Relaxed structures from a DFT study of interstitial H in amorphous In-Ga oxide (In:Ga = 2:1)

They can include metastable forms and reference structures, such as a clean host or a free molecule. Learned potentials proposed many of the starting structures, and made any amorphous part.

A periodic cell (Ga24HIn48O108, charge +1), relaxed in HSE06:
181
Lattice="13.2815 0 0 0 13.2815 0 0 0 13.2815" pbc="T T T"
O 3.295 0.547 0.005
Ga 7.088 11.977 0.141
O 8.223 4.89 0.195
O 12.596 9.243 0.244
In 8.626 1.458 0.312
Ga 1.71 1.573 0.278
O 5.408 3.785 0.305
In 9.929 6.164 0.262
In 3.683 11.912 0.305
O 0.664 13.198 0.333
In 0.194 11.163 0.388
O 8.82 12.659 0.36
In 4.904 1.758 0.515
In 3.281 8.512 0.509
In 12.053 0.814 0.578
Ga 12.712 4.204 0.644
In 3.342 4.768 0.583
O 6.847 7.753 0.622
O 0.056 2.469 0.694
O 4.396 6.61 0.701
O 2.233 10.583 0.842
O 2.869 2.79 1.226
O 5.521 12.019 1.17
Ga 6.941 4.221 1.318
O 10.443 1.773 1.37
O 12.245 6.867 1.496
In 8.524 8.698 1.459
O 11.658 12.26 1.644
O 7.689 10.646 1.681
O 7.638 2.548 1.787
O 4.528 9.234 2.039
In 9.564 11.73 2.126
O 9.625 6.865 2.237
O 2.029 8 2.224
In 11.985 8.813 2.17
O 11.956 4.308 2.325
In 5.575 7.324 2.364
O 5.126 1.364 2.539
O 2.576 5.046 2.463
O 10.105 9.676 2.574
O 0.069 10.424 2.628
O 6.611 5.427 2.661
In 5.821 10.727 2.775
In 2.211 9.986 2.876
In 10.745 2.829 3.115
Ga 2.723 3.251 3.149
In 7.064 1.137 3.236
O 8.825 0.034 3.259
Ga 2.574 6.638 3.338
Ga 12.4 11.893 3.342
In 11.432 6.008 3.376
O 7.239 8.175 3.38
O 2.342 1.32 3.467
O 3.622 11.436 3.645
In 8.256 6.25 3.721
In 4.017 0.16 3.763
O 9.636 4.63 3.9
O 4.309 6.874 3.977
O 6.221 12.579 3.997
O 12.275 1.656 4.072
O 11.909 8.061 4.155
O 10.812 11.558 4.25
O 1.213 3.402 4.262
O 4.221 3.674 4.267
O 0.477 12.577 4.349
Ga 0.816 1.475 4.463
O 1.351 6.489 4.699
O 5.844 10.08 4.794
O 6.937 2.406 4.87
In 10.379 9.421 4.899
O 1.953 9.716 4.914
O 9.951 2.15 5.008
Ga 7.311 8.841 5.149
In 9.742 13.258 5.071
In 5.09 5.411 5.233
Ga 0.774 4.812 5.303
O 12.233 5.243 5.254
O 9.021 7.758 5.279
Ga 5.161 2.521 5.353
In 8.522 3.662 5.468
O 7.22 5.444 5.489
O 8.271 10.482 5.519
Ga 0.987 11.258 5.53
Ga 6.785 11.755 5.524
In 0.37 8.122 5.599
In 3.846 10.626 5.638
O 4.489 0.872 5.668
Ga 11.817 1.877 5.91
O 12.925 10.118 6.007
O 0.429 1.466 6.297
O 11.16 0.26 6.509
O 8.182 12.796 6.512
O 2.259 11.966 6.642
O 5.046 3.625 6.825
O 3.852 6.005 6.802
O 6.769 8.131 6.785
Ga 11.493 5.823 6.867
O 5.422 11.679 6.859
O 1.278 4.439 7.028
O 9.769 5.124 6.96
O 12.1 7.568 6.959
O 4.125 9.171 6.983
O 10.44 10.016 6.969
In 8.277 6.68 7.141
O 11.618 3.172 7.247
Ga 8.97 11.07 7.31
Ga 3.305 7.623 7.432
O 1.517 7.886 7.395
O 8.331 2.864 7.485
In 4.682 0.221 7.679
Ga 12.124 10.188 7.653
In 1.235 0.213 7.758
In 3.22 4.287 7.881
In 5.912 9.68 7.909
O 2.962 1.301 8.134
Ga 9.978 3.496 8.13
In 8.294 0.755 8.322
O 12.892 11.871 8.275
In 6.464 3.572 8.416
H 9.791 8.401 8.418
In 11.404 0.075 8.53
O 6.227 1.389 8.487
In 0.042 3.501 8.481
O 7.742 10.442 8.5
O 12.22 5.526 8.61
O 7.212 5.56 8.553
O 9.716 12.175 8.681
In 0.043 7.351 8.791
O 9.357 7.611 8.761
O 10.128 1.643 9.044
O 13.079 1.327 9.091
O 4.069 7.535 9.156
O 12.717 9.347 9.174
O 2.002 3.445 9.415
O 4.727 4.522 9.383
In 5.752 6.494 9.602
O 5.215 10.261 9.7
O 4.366 13.019 9.831
O 9.941 4.121 9.858
O 2.4 10.107 10.023
In 0.553 10.976 10.021
O 1.41 6.484 10.119
In 2.969 1.453 10.223
Ga 3.803 11.314 10.241
O 1.488 12.917 10.198
O 7.817 13.265 10.212
In 8.432 11.332 10.299
O 6.769 3.216 10.548
O 12.661 3.766 10.567
In 2.748 8.055 10.642
In 11.349 5.526 10.655
O 6.768 8.139 10.728
O 9.798 9.835 10.657
In 6.206 1.063 10.776
In 8.8 8.023 10.846
Ga 0.259 0.87 10.905
In 10.867 2.468 10.896
In 1.416 4.537 11.12
Ga 4.992 4.019 11.236
O 12.152 7.386 11.293
O 4.526 2.181 11.371
In 8.242 4.362 11.433
O 9.387 6.135 11.373
Ga 5.752 9.696 11.378
O 6.087 5.617 11.519
O 11.894 0.851 11.698
O 1.511 2.002 11.677
O 12.665 11.076 11.687
O 3.362 4.753 11.834
In 11.414 9.34 11.8
O 9.164 2.528 11.979
O 4.556 8.328 12.006
O 7.153 10.807 11.955
O 4.332 10.953 11.961
O 1.803 8.12 12.457
Ga 5.759 7.005 12.664
O 11.36 4.842 12.786
O 6.571 0.677 12.864
In 0.102 7.153 13.043
O 9.717 8.285 12.988
O 0.861 5.155 13.113

A periodic cell (Ga24HIn48O108, charge -1), relaxed in r2SCAN:
181
Lattice="13.2815 0 0 0 13.2815 0 0 0 13.2815" pbc="T T T"
O 3.309 0.59 0.028
O 8.29 4.894 0.205
O 12.585 9.188 0.219
Ga 7.074 11.999 0.15
In 8.619 1.468 0.299
Ga 1.715 1.573 0.283
O 5.43 3.868 0.28
In 9.989 6.216 0.252
In 0.203 11.121 0.344
O 8.824 12.658 0.329
In 3.627 11.941 0.362
O 0.705 13.167 0.356
In 4.902 1.831 0.529
In 12.079 0.801 0.606
In 3.261 4.842 0.602
O 6.893 7.705 0.616
In 3.26 8.602 0.599
O 0.084 2.462 0.744
Ga 12.692 4.181 0.656
O 4.359 6.653 0.733
O 2.215 10.579 0.948
O 2.868 2.847 1.233
O 5.5 12.045 1.159
O 10.447 1.821 1.32
Ga 6.969 4.28 1.312
O 12.134 6.798 1.387
In 8.528 8.733 1.444
O 7.681 10.685 1.672
O 11.643 12.293 1.67
O 7.626 2.59 1.772
O 4.66 9.212 1.982
In 11.923 8.765 2.13
O 9.598 6.912 2.22
In 9.559 11.776 2.151
O 11.956 4.278 2.345
O 2.021 8.088 2.343
In 5.599 7.334 2.388
O 2.549 5.116 2.514
O 5.064 1.432 2.573
O 10.105 9.699 2.584
O 13.245 10.439 2.575
O 6.631 5.447 2.692
In 5.793 10.751 2.788
In 2.005 10.093 3.034
In 10.684 2.815 3.106
O 8.808 0.162 3.212
In 7.016 1.19 3.226
Ga 2.703 3.287 3.161
O 2.312 1.333 3.442
In 11.414 5.967 3.389
Ga 2.577 6.701 3.423
O 7.25 8.23 3.404
Ga 12.366 11.89 3.41
O 3.613 11.421 3.562
In 3.975 0.16 3.803
In 8.278 6.332 3.762
O 9.641 4.673 3.904
O 4.327 6.923 4.024
O 6.172 12.617 3.976
O 12.228 1.653 4.051
O 11.897 7.921 4.079
O 1.176 3.424 4.237
O 10.685 11.666 4.196
O 4.179 3.727 4.309
Ga 0.769 1.439 4.424
O 0.422 12.594 4.437
O 6.941 2.493 4.85
O 1.363 6.538 4.796
O 5.8 10.106 4.812
In 10.554 9.515 4.937
O 9.936 2.209 5.044
In 9.655 0.042 5.087
O 1.854 9.789 5.09
Ga 7.326 8.907 5.179
Ga 0.81 4.822 5.329
O 12.268 5.25 5.295
In 5.109 5.465 5.288
O 9.056 7.837 5.313
Ga 5.168 2.573 5.35
In 8.52 3.735 5.51
O 7.242 5.519 5.526
O 12.615 10.084 5.497
O 8.213 10.578 5.503
Ga 6.708 11.803 5.528
In 0.279 8.214 5.601
In 3.762 10.676 5.647
O 4.533 0.917 5.676
Ga 11.811 1.907 5.909
Ga 0.693 11.325 5.875
O 0.43 1.587 6.264
O 2.404 12.136 6.429
O 11.139 0.295 6.497
O 8.062 12.903 6.466
O 5.115 3.689 6.829
O 3.814 6.028 6.838
O 6.787 8.182 6.825
Ga 11.497 5.724 6.9
O 4.076 9.147 6.939
O 5.391 11.688 6.885
O 9.749 5.11 6.983
O 11.893 7.582 6.993
O 10.325 10.031 6.995
O 1.314 4.429 7.054
O 11.646 3.249 7.222
In 8.348 6.776 7.201
Ga 8.843 11.075 7.283
Ga 3.216 7.643 7.439
O 1.402 7.907 7.43
O 8.338 2.857 7.514
In 1.377 0.322 7.642
In 4.713 0.231 7.697
O 0.079 11.893 7.678
In 3.261 4.259 7.9
In 5.804 9.673 7.975
O 3.06 1.463 8.102
Ga 10.009 3.42 8.144
Ga 10.915 8.772 8.145
In 8.338 0.761 8.347
In 11.509 13.111 8.448
O 6.247 1.416 8.539
In 0.091 3.425 8.483
In 6.505 3.607 8.461
O 7.621 10.501 8.525
O 12.28 5.533 8.614
O 7.261 5.616 8.589
O 9.576 12.231 8.574
O 9.577 7.668 8.761
In 0.099 7.316 8.94
O 10.262 1.594 8.974
O 13.214 1.299 9.066
O 4.032 7.59 9.148
O 12.36 9.179 9.276
O 4.758 4.551 9.412
O 2.046 3.459 9.456
In 5.74 6.554 9.58
In 0.321 10.965 9.649
O 4.95 10.377 9.674
O 9.952 4.081 9.858
O 2.19 10.075 9.906
H 12.009 12.222 9.907
O 4.345 13.085 9.866
In 2.988 1.516 10.226
O 1.498 6.474 10.194
O 1.613 12.796 10.19
O 7.877 0.062 10.302
Ga 3.477 11.438 10.258
In 8.406 11.375 10.294
O 6.74 8.316 10.48
O 6.779 3.256 10.602
O 12.686 3.745 10.555
O 9.797 9.879 10.594
In 11.347 5.474 10.652
In 2.761 8.149 10.679
In 6.185 1.073 10.794
In 8.768 8.049 10.768
Ga 0.308 0.722 10.868
In 10.915 2.373 10.861
In 1.423 4.51 11.154
Ga 5.036 4.076 11.305
O 12.207 7.304 11.275
Ga 5.623 9.812 11.295
O 4.532 2.237 11.427
In 8.302 4.363 11.444
O 9.401 6.166 11.354
O 6.106 5.716 11.518
O 12.832 10.945 11.62
O 11.975 0.827 11.742
O 1.496 1.954 11.674
In 11.475 9.317 11.683
O 3.377 4.798 11.849
O 9.195 2.495 11.94
O 7.037 10.876 11.918
O 4.08 10.961 11.944
O 4.579 8.386 12.016
O 1.842 8.107 12.518
Ga 5.706 7.036 12.711
O 11.352 4.78 12.77
O 6.566 0.718 12.897
O 9.723 8.334 12.933
In 0.123 7.139 13.038
O 0.886 5.126 13.16

A periodic cell (Ga24HIn48O108, charge -1), relaxed in HSE06:
181
Lattice="13.2815 0 0 0 13.2815 0 0 0 13.2815" pbc="T T T"
O 3.303 0.581 0.051
Ga 7.081 11.991 0.148
O 8.261 4.862 0.183
In 9.923 6.205 0.238
O 12.557 9.223 0.208
In 8.631 1.473 0.315
Ga 1.702 1.568 0.276
O 5.408 3.832 0.319
In 0.236 11.117 0.314
In 3.651 11.931 0.323
O 8.809 12.675 0.355
O 0.681 13.164 0.383
In 4.905 1.801 0.54
In 12.067 0.809 0.609
In 3.316 4.81 0.617
O 6.909 7.683 0.616
In 3.269 8.582 0.62
O 0.067 2.467 0.718
Ga 12.689 4.195 0.652
O 4.373 6.643 0.733
O 2.238 10.589 0.938
O 5.504 12.03 1.145
O 2.848 2.834 1.248
O 10.447 1.829 1.35
Ga 6.959 4.258 1.317
In 8.532 8.731 1.438
O 12.23 6.843 1.453
O 7.682 10.675 1.67
O 11.611 12.33 1.698
O 7.612 2.566 1.77
O 4.703 9.203 1.956
In 11.928 8.792 2.128
O 9.616 6.897 2.209
In 9.551 11.773 2.159
O 11.961 4.298 2.343
In 5.62 7.324 2.383
O 2.068 8.115 2.369
O 2.562 5.118 2.503
O 5.073 1.402 2.572
O 10.106 9.705 2.558
O 13.253 10.461 2.553
O 6.665 5.45 2.676
In 5.792 10.751 2.783
In 2.001 10.117 3.029
In 10.714 2.837 3.12
O 8.787 0.126 3.238
In 7.018 1.181 3.239
Ga 2.704 3.292 3.169
In 11.437 5.994 3.376
Ga 2.592 6.698 3.421
O 7.264 8.215 3.403
Ga 12.359 11.901 3.4
O 2.323 1.341 3.484
O 3.608 11.427 3.576
In 3.976 0.159 3.806
In 8.295 6.331 3.759
O 9.657 4.685 3.919
O 4.348 6.895 4.008
O 6.166 12.61 3.973
O 12.244 1.693 4.078
O 11.893 7.948 4.083
O 10.69 11.647 4.211
O 1.195 3.44 4.259
O 4.194 3.732 4.301
Ga 0.778 1.458 4.45
O 0.401 12.595 4.444
O 6.938 2.496 4.842
O 1.371 6.548 4.789
O 5.799 10.106 4.803
In 10.58 9.51 4.949
O 9.931 2.209 5.029
In 9.663 0.04 5.088
O 1.855 9.799 5.074
Ga 7.335 8.907 5.167
Ga 5.168 2.576 5.346
Ga 0.811 4.84 5.338
O 12.276 5.279 5.296
In 5.11 5.464 5.297
O 9.057 7.841 5.313
In 8.518 3.733 5.495
O 7.24 5.512 5.512
O 12.631 10.071 5.525
O 8.197 10.58 5.521
Ga 6.706 11.804 5.521
In 0.295 8.217 5.601
In 3.746 10.675 5.65
O 4.541 0.919 5.672
Ga 11.815 1.913 5.925
Ga 0.686 11.335 5.877
O 0.43 1.575 6.281
O 2.388 12.122 6.449
O 11.128 0.309 6.502
O 8.067 12.907 6.457
O 5.095 3.683 6.829
O 3.815 6.028 6.839
O 6.794 8.192 6.814
Ga 11.496 5.724 6.903
O 4.074 9.155 6.949
O 5.386 11.699 6.876
O 9.746 5.126 6.993
O 11.908 7.577 7.003
O 10.323 10.016 6.992
O 1.307 4.436 7.062
O 11.637 3.265 7.224
In 8.343 6.785 7.201
Ga 8.846 11.063 7.282
O 1.414 7.896 7.427
O 8.325 2.874 7.503
Ga 3.229 7.643 7.455
In 4.705 0.248 7.687
In 1.36 0.318 7.669
O 0.066 11.899 7.686
In 3.248 4.266 7.902
In 5.821 9.702 7.923
O 3.044 1.454 8.11
Ga 9.995 3.43 8.137
Ga 10.925 8.763 8.142
In 8.324 0.758 8.323
In 6.494 3.617 8.443
In 11.492 13.111 8.446
O 6.242 1.421 8.53
In 0.079 3.448 8.495
O 7.631 10.486 8.527
O 12.273 5.544 8.627
O 7.219 5.633 8.559
O 9.569 12.226 8.564
O 9.563 7.693 8.761
In 0.105 7.313 8.922
O 10.228 1.592 8.957
O 13.164 1.34 9.052
O 4.011 7.556 9.175
O 12.371 9.173 9.276
O 4.749 4.548 9.398
O 2.03 3.476 9.459
In 5.736 6.554 9.601
In 0.343 10.982 9.639
O 4.998 10.301 9.668
O 4.32 13.044 9.815
O 9.963 4.068 9.86
O 2.21 10.086 9.911
H 11.994 12.255 9.917
O 1.553 12.843 10.132
In 2.976 1.483 10.221
O 1.473 6.505 10.22
Ga 3.555 11.381 10.214
O 7.855 0.045 10.264
In 8.411 11.371 10.281
O 6.779 3.266 10.579
O 12.674 3.755 10.57
O 6.759 8.259 10.578
O 9.793 9.884 10.639
In 11.346 5.469 10.676
In 2.755 8.156 10.701
Ga 0.275 0.755 10.838
In 6.215 1.099 10.789
In 10.895 2.353 10.832
In 8.792 8.044 10.789
In 1.416 4.528 11.154
Ga 5.003 4.063 11.265
O 9.38 6.14 11.334
O 12.181 7.306 11.299
Ga 5.659 9.781 11.307
O 4.536 2.215 11.38
In 8.307 4.334 11.437
O 6.052 5.695 11.522
O 12.867 10.936 11.595
O 11.962 0.846 11.747
O 1.498 1.926 11.665
In 11.503 9.326 11.656
O 9.199 2.479 11.944
O 3.358 4.746 11.87
O 7.056 10.878 11.91
O 4.13 10.969 11.917
O 4.571 8.388 12.031
O 1.841 8.115 12.542
Ga 5.715 7.04 12.705
O 11.335 4.828 12.8
O 6.561 0.724 12.882
O 9.7 8.296 12.933
In 0.113 7.148 13.043
O 0.856 5.139 13.135

A periodic cell (Ga24HIn48O108, charge -1), relaxed in r2SCAN:
181
Lattice="13.2815 0 0 0 13.2815 0 0 0 13.2815" pbc="T T T"
O 3.313 0.596 0.033
O 10.041 8.413 0.056
Ga 7.068 11.987 0.149
O 5.468 3.872 0.229
O 8.332 4.917 0.194
O 12.751 9.121 0.226
In 8.622 1.457 0.268
Ga 1.721 1.574 0.268
In 10.033 6.241 0.274
In 0.186 11.104 0.345
O 8.821 12.643 0.315
O 0.711 13.148 0.3
In 3.605 11.949 0.382
In 4.91 1.838 0.522
In 12.083 0.78 0.585
Ga 12.675 4.168 0.634
In 3.246 4.86 0.58
O 6.969 7.665 0.593
In 3.292 8.619 0.615
O 0.086 2.446 0.721
O 4.394 6.645 0.719
O 2.21 10.571 0.96
O 2.884 2.856 1.214
O 5.49 12.041 1.151
O 10.447 1.791 1.303
Ga 7.001 4.28 1.28
O 12.156 6.711 1.35
In 8.513 8.732 1.533
O 11.643 12.274 1.644
O 7.627 2.581 1.744
O 7.681 10.696 1.678
O 4.752 9.194 1.924
In 11.782 8.704 2.002
In 9.556 11.79 2.158
O 11.947 4.236 2.325
O 9.639 6.875 2.277
In 5.625 7.308 2.375
O 2.085 8.098 2.362
O 2.584 5.11 2.508
O 5.061 1.421 2.566
O 13.192 10.403 2.558
O 6.65 5.423 2.676
O 10.073 9.712 2.693
In 5.785 10.758 2.789
In 1.944 10.102 3.043
In 10.682 2.778 3.095
Ga 2.724 3.269 3.144
O 8.809 0.172 3.216
In 7.014 1.183 3.207
O 2.321 1.31 3.417
In 11.435 5.935 3.378
Ga 2.609 6.693 3.421
O 7.262 8.207 3.397
Ga 12.37 11.869 3.4
O 3.608 11.398 3.555
In 3.979 0.137 3.809
In 8.293 6.291 3.763
O 9.643 4.619 3.904
O 12.239 1.631 4.045
O 4.361 6.906 4.021
O 11.921 7.909 3.999
O 6.174 12.612 3.986
O 1.196 3.401 4.216
O 10.698 11.704 4.194
O 4.189 3.698 4.313
Ga 0.781 1.417 4.408
O 0.443 12.561 4.422
O 1.384 6.505 4.778
O 5.794 10.088 4.797
O 6.95 2.458 4.853
In 10.569 9.503 4.882
O 9.956 2.181 5.048
In 9.656 0.032 5.099
O 1.862 9.768 5.095
Ga 7.324 8.901 5.174
Ga 0.827 4.793 5.312
O 12.281 5.197 5.27
In 5.114 5.434 5.277
O 9.052 7.81 5.291
Ga 5.179 2.541 5.358
In 8.536 3.687 5.51
O 7.245 5.472 5.514
In 0.282 8.188 5.527
O 12.618 10.063 5.484
O 8.199 10.572 5.5
Ga 6.701 11.785 5.54
O 4.525 0.895 5.687
In 3.778 10.644 5.658
Ga 11.823 1.892 5.905
Ga 0.691 11.299 5.883
O 0.442 1.567 6.252
O 2.406 12.104 6.432
O 11.134 0.298 6.523
O 8.084 12.88 6.497
O 5.139 3.664 6.832
O 3.844 6.005 6.841
O 6.786 8.157 6.807
Ga 11.502 5.687 6.868
O 11.909 7.543 6.882
O 4.108 9.119 6.95
O 10.332 10.049 6.933
O 5.398 11.668 6.895
O 1.328 4.406 7.04
O 9.755 5.065 6.959
In 8.322 6.715 7.109
O 11.659 3.233 7.231
Ga 8.851 11.079 7.279
Ga 3.209 7.627 7.405
O 1.401 7.878 7.372
O 8.354 2.83 7.53
In 1.388 0.295 7.626
In 4.724 0.199 7.717
O 0.075 11.876 7.684
In 3.278 4.225 7.878
Ga 10.975 8.751 7.999
O 3.066 1.448 8.093
In 5.824 9.589 8.064
Ga 10.02 3.415 8.162
In 8.366 0.742 8.377
In 0.107 3.404 8.474
In 6.527 3.583 8.475
O 7.644 10.486 8.529
In 11.528 13.121 8.466
O 6.263 1.395 8.556
O 12.273 5.544 8.591
O 7.282 5.611 8.595
O 9.626 7.63 8.573
O 9.609 12.199 8.61
In 0.122 7.305 8.895
O 10.281 1.61 9.014
O 13.261 1.271 9.07
O 3.974 7.554 9.132
O 12.348 9.137 9.192
O 2.06 3.458 9.445
O 4.765 4.508 9.412
In 5.675 6.5 9.521
O 4.85 10.432 9.648
In 0.242 10.912 9.674
O 9.948 4.134 9.866
O 2.114 10.034 9.94
H 12.026 12.231 9.928
O 4.328 13.104 9.891
In 3.013 1.549 10.216
O 1.472 6.468 10.196
O 6.64 8.365 10.157
O 1.618 12.714 10.218
O 7.888 0.036 10.322
In 8.418 11.345 10.312
Ga 3.353 11.479 10.27
In 8.645 7.977 10.376
O 12.695 3.758 10.53
O 6.806 3.268 10.618
In 11.36 5.511 10.642
In 2.759 8.139 10.677
O 9.68 9.748 10.716
In 6.188 1.056 10.796
Ga 0.334 0.686 10.876
In 10.941 2.417 10.897
In 1.44 4.513 11.136
Ga 5.082 4.075 11.34
O 12.214 7.31 11.297
Ga 5.531 9.896 11.27
O 4.551 2.241 11.437
In 8.329 4.418 11.436
O 9.393 6.313 11.364
O 6.138 5.755 11.483
O 12.697 10.908 11.643
O 11.988 0.83 11.725
O 1.511 1.938 11.654
O 3.401 4.804 11.831
In 11.388 9.247 11.813
O 9.196 2.521 11.931
O 6.986 10.877 11.9
O 3.994 10.969 11.943
O 4.641 8.403 11.996
O 1.946 7.979 12.54
O 11.327 4.747 12.728
Ga 5.732 7.044 12.711
O 6.568 0.708 12.896
In 0.172 7.111 13.032
O 0.894 5.084 13.144

A periodic cell (Ga24HIn48O108, charge -1), relaxed in HSE06:
181
Lattice="13.2815 0 0 0 13.2815 0 0 0 13.2815" pbc="T T T"
O 3.316 0.585 0.074
Ga 7.076 11.981 0.141
O 8.321 4.903 0.179
O 12.708 9.149 0.239
In 8.638 1.457 0.287
Ga 1.717 1.563 0.262
O 5.451 3.848 0.254
In 10.008 6.247 0.262
In 0.213 11.099 0.318
In 3.631 11.934 0.345
O 8.81 12.654 0.343
O 0.694 13.14 0.328
In 4.921 1.816 0.528
In 12.078 0.781 0.584
Ga 12.676 4.173 0.623
In 3.295 4.829 0.595
O 6.957 7.673 0.602
In 3.289 8.598 0.626
O 0.077 2.446 0.691
O 4.393 6.641 0.723
O 2.229 10.578 0.947
O 5.5 12.014 1.135
O 2.87 2.844 1.228
O 10.455 1.787 1.336
Ga 6.999 4.27 1.277
O 12.174 6.758 1.379
In 8.525 8.725 1.525
O 7.616 2.566 1.736
O 7.694 10.682 1.685
O 11.621 12.295 1.662
O 4.748 9.19 1.929
In 11.841 8.729 2.052
In 9.551 11.786 2.17
O 11.952 4.257 2.317
O 9.634 6.864 2.265
In 5.633 7.309 2.373
O 2.097 8.11 2.375
O 2.592 5.108 2.5
O 5.077 1.4 2.561
O 13.217 10.429 2.551
O 6.67 5.432 2.656
O 10.098 9.705 2.674
In 5.788 10.753 2.782
In 1.962 10.115 3.031
In 10.714 2.798 3.108
O 8.79 0.145 3.238
In 7.02 1.186 3.219
Ga 2.728 3.273 3.155
In 11.435 5.947 3.369
Ga 2.612 6.689 3.416
O 7.264 8.2 3.398
Ga 12.364 11.881 3.389
O 2.336 1.32 3.463
O 3.603 11.414 3.567
In 3.991 0.145 3.809
In 8.295 6.292 3.758
O 9.652 4.631 3.913
O 4.367 6.881 4.005
O 11.919 7.909 4.02
O 6.17 12.611 3.978
O 12.257 1.674 4.072
O 1.217 3.415 4.244
O 10.697 11.694 4.2
O 4.208 3.702 4.311
Ga 0.792 1.439 4.436
O 0.414 12.57 4.433
O 6.95 2.47 4.85
O 1.383 6.512 4.771
O 5.788 10.096 4.789
In 10.578 9.5 4.884
O 9.954 2.184 5.036
In 9.663 0.036 5.098
O 1.857 9.774 5.072
Ga 7.322 8.904 5.166
Ga 0.825 4.808 5.327
O 12.283 5.212 5.274
In 5.112 5.435 5.281
O 9.043 7.811 5.288
Ga 5.182 2.548 5.365
In 8.539 3.691 5.505
O 7.241 5.472 5.503
In 0.294 8.19 5.536
O 12.622 10.047 5.493
O 8.181 10.575 5.509
Ga 6.697 11.79 5.528
In 3.757 10.65 5.649
O 4.541 0.897 5.687
Ga 11.828 1.895 5.922
Ga 0.677 11.304 5.875
O 0.443 1.558 6.272
O 2.383 12.086 6.44
O 11.124 0.309 6.526
O 8.088 12.883 6.486
O 5.12 3.663 6.843
O 3.842 6.011 6.834
O 6.785 8.179 6.806
Ga 11.5 5.683 6.874
O 11.918 7.534 6.891
O 4.097 9.132 6.944
O 10.321 10.03 6.923
O 5.389 11.683 6.883
O 9.751 5.073 6.968
O 1.326 4.41 7.055
In 8.313 6.728 7.108
O 11.66 3.239 7.242
Ga 8.848 11.069 7.272
Ga 3.223 7.632 7.42
O 1.413 7.863 7.367
O 8.348 2.842 7.528
In 1.375 0.277 7.639
In 4.724 0.217 7.715
O 0.06 11.871 7.688
In 3.274 4.255 7.892
Ga 10.974 8.743 7.996
In 5.819 9.647 8.002
O 3.046 1.42 8.103
Ga 10.015 3.417 8.159
In 8.359 0.739 8.358
In 0.111 3.402 8.485
In 6.521 3.598 8.469
O 7.638 10.485 8.522
In 11.517 13.104 8.458
O 6.262 1.406 8.552
O 7.243 5.628 8.563
O 12.266 5.554 8.605
O 9.6 7.655 8.573
O 9.601 12.192 8.595
In 0.126 7.3 8.872
O 10.266 1.598 8.997
O 13.248 1.28 9.065
O 3.966 7.53 9.152
O 12.364 9.124 9.169
O 4.767 4.52 9.41
O 2.062 3.473 9.453
In 5.688 6.521 9.549
O 4.869 10.388 9.637
In 0.249 10.901 9.667
O 9.97 4.108 9.873
O 2.124 10.03 9.934
H 12.023 12.253 9.936
O 4.317 13.085 9.861
In 3.016 1.538 10.208
O 1.451 6.499 10.211
Ga 3.381 11.455 10.241
O 1.593 12.696 10.189
O 7.871 0.023 10.285
O 6.674 8.339 10.265
In 8.411 11.34 10.293
In 8.679 7.978 10.411
O 12.699 3.759 10.535
O 6.817 3.282 10.608
In 11.367 5.5 10.658
In 2.753 8.149 10.691
O 9.689 9.763 10.71
In 6.21 1.073 10.79
Ga 0.327 0.671 10.854
In 10.943 2.384 10.866
In 1.438 4.546 11.131
Ga 5.066 4.074 11.319
O 9.385 6.274 11.337
O 12.179 7.315 11.325
Ga 5.562 9.865 11.257
O 4.564 2.23 11.404
In 8.356 4.379 11.441
O 6.09 5.749 11.496
O 1.526 1.882 11.643
O 12.712 10.88 11.628
O 11.994 0.831 11.727
In 11.371 9.252 11.829
O 9.226 2.497 11.944
O 3.383 4.762 11.853
O 6.996 10.884 11.888
O 4.024 10.975 11.912
O 4.623 8.409 12.009
O 1.924 8.006 12.551
O 11.319 4.779 12.747
Ga 5.728 7.055 12.713
O 6.569 0.711 12.882
In 0.153 7.127 13.034
O 0.865 5.105 13.122
O 9.962 8.381 13.264
